Relaxed structures from a DFT study of P2 adsorbed on Al/Ir-terminated IrAl(110)

They can include metastable forms and reference structures, such as a clean host or a free molecule. Learned potentials proposed many of the starting structures, and made any amorphous part.

A slab (Al32Ir32P2), relaxed in rev-vdW-DF2 with the first 32 atoms held:
66
Lattice="10.4141 0 0 -3.4714 9.8185 0 0 0 22.5" pbc="T T F"
Ir 0.868 1.227 6
Al 3.471 1.227 6
Ir 6.075 1.227 6
Al 8.678 1.227 6
Al 0 3.682 6
Ir 2.603 3.682 6
Al 5.207 3.682 6
Ir 7.81 3.682 6
Ir -0.868 6.136 6
Al 1.736 6.136 6
Ir 4.339 6.136 6
Al 6.943 6.136 6
Al -1.736 8.591 6
Ir 0.868 8.591 6
Al 3.471 8.591 6
Ir 6.075 8.591 6
Al 0 0 8.126
Ir 2.603 0 8.126
Al 5.207 0 8.126
Ir 7.81 0 8.126
Ir -0.868 2.455 8.126
Al 1.736 2.455 8.126
Ir 4.339 2.455 8.126
Al 6.943 2.455 8.126
Al -1.736 4.909 8.126
Ir 0.868 4.909 8.126
Al 3.471 4.909 8.126
Ir 6.075 4.909 8.126
Ir -2.603 7.364 8.126
Al 0 7.364 8.126
Ir 2.603 7.364 8.126
Al 5.207 7.364 8.126
Ir 0.862 1.244 10.221
Ir 6.066 1.215 10.192
Ir 2.609 3.665 10.221
Ir 7.819 3.694 10.192
Ir -0.869 6.135 10.201
Ir 4.357 6.137 10.221
Ir 0.869 8.593 10.201
Ir 6.057 8.591 10.221
Al 3.468 1.227 10.275
Al 8.703 1.21 10.29
Al 0.004 3.682 10.275
Al 5.183 3.699 10.29
Al 1.736 6.136 10.278
Al 6.942 6.14 10.275
Al -1.736 8.592 10.278
Al 3.472 8.587 10.275
Al 6.943 2.455 12.178
Ir 2.629 0.011 12.285
Ir 0.842 4.899 12.285
Ir 7.808 7.336 12.285
Ir 2.605 7.392 12.285
Ir 7.866 0.004 12.388
Ir 9.562 2.401 12.388
Ir 4.324 2.508 12.388
Ir 6.019 4.906 12.388
Al 5.22 0.019 12.518
Al 8.665 4.89 12.519
Al 3.406 4.955 12.5
Al 0 7.364 12.512
Al -3.406 9.772 12.5
Al 1.736 2.455 12.584
Al 5.207 7.364 12.584
P 8.055 1.669 14.134
P 5.831 3.241 14.134

A slab (Al32Ir32P2), relaxed in rev-vdW-DF2 with the first 32 atoms held:
66
Lattice="10.4141 0 0 -3.4714 9.8185 0 0 0 22.5" pbc="T T F"
Ir 0.868 1.227 6
Al 3.471 1.227 6
Ir 6.075 1.227 6
Al 8.678 1.227 6
Al 0 3.682 6
Ir 2.603 3.682 6
Al 5.207 3.682 6
Ir 7.81 3.682 6
Ir -0.868 6.136 6
Al 1.736 6.136 6
Ir 4.339 6.136 6
Al 6.943 6.136 6
Al -1.736 8.591 6
Ir 0.868 8.591 6
Al 3.471 8.591 6
Ir 6.075 8.591 6
Al 0 0 8.126
Ir 2.603 0 8.126
Al 5.207 0 8.126
Ir 7.81 0 8.126
Ir -0.868 2.455 8.126
Al 1.736 2.455 8.126
Ir 4.339 2.455 8.126
Al 6.943 2.455 8.126
Al -1.736 4.909 8.126
Ir 0.868 4.909 8.126
Al 3.471 4.909 8.126
Ir 6.075 4.909 8.126
Ir -2.603 7.364 8.126
Al 0 7.364 8.126
Ir 2.603 7.364 8.126
Al 5.207 7.364 8.126
Ir 0.847 1.249 10.221
Ir 6.09 1.2 10.227
Ir 2.607 3.701 10.187
Ir 7.857 3.654 10.242
Ir -0.865 6.139 10.197
Ir 4.328 6.141 10.203
Al 6.937 6.113 10.241
Ir 0.828 8.622 10.237
Ir 6.042 8.586 10.193
Al 3.462 1.236 10.288
Al 8.679 1.22 10.297
Al 0.018 3.709 10.268
Al 5.219 3.683 10.262
Al 1.732 6.164 10.259
Al -1.747 8.585 10.28
Al 3.447 8.581 10.275
Ir 7.782 7.265 12.25
Ir 2.515 0.033 12.336
Ir 4.344 2.485 12.27
Ir 6.077 4.922 12.273
Ir 0.87 4.982 12.271
Ir 2.574 7.388 12.285
Ir 7.816 0.061 12.396
Ir -0.86 2.439 12.405
Al 1.811 2.618 12.417
Al 6.902 9.596 12.362
Al 5.16 0.016 12.539
Al 6.891 2.518 12.495
Al 3.492 4.951 12.545
Al 5.165 7.34 12.525
Al -0.041 7.408 12.534
Al -1.725 4.88 12.56
P 0.782 1.192 14.131
P 8.88 1.021 14.236
